Relaxed surfaces of MoN3Re4 (P-6m2)

Miller indices refer to the conventional cell with roughly a = 2.8 Å, c = 12.7 Å. A slab's termination, or an adsorbate's site, needn't be the most stable one. Unless it was free, the lattice is the bulk crystal's, which may come from another functional.

A (0001) slab (2 Mo, 6 N and 8 Re atoms), relaxed in r2SCAN:
16
Lattice="2.8438 0 0 0 4.9256 0 0 0 27.237" pbc="T T F"
N 0 0.07 7.63
Re 0 1.674 8.741
Re 1.422 4.089 8.668
Re 1.422 2.453 10.78
Re 0 4.912 10.767
N 1.422 4.088 12.178
N 0 1.62 12.286
Mo 1.422 2.44 13.625
Mo 0 4.902 13.612
N 1.422 4.083 14.951
N 0 1.625 15.059
Re 1.422 2.45 16.47
Re 0 4.916 16.457
Re 1.422 4.137 18.496
Re 0 1.626 18.569
N 1.422 2.533 19.607

A (0001) slab (1 Mo, 3 N and 4 Re atoms), relaxed in r2SCAN with the first 3 atoms held:
8
Lattice="2.8438 0 0 -1.4219 2.4628 0 0 0 25.7838" pbc="T T F"
Re 0 0 11.53
Re 0 1.642 13.597
N 0 0 15.012
N 0 1.642 7.542
Mo 0 0 8.665
N 0 1.642 10.135
Re 0 1.642 16.423
Re 0 0 18.438
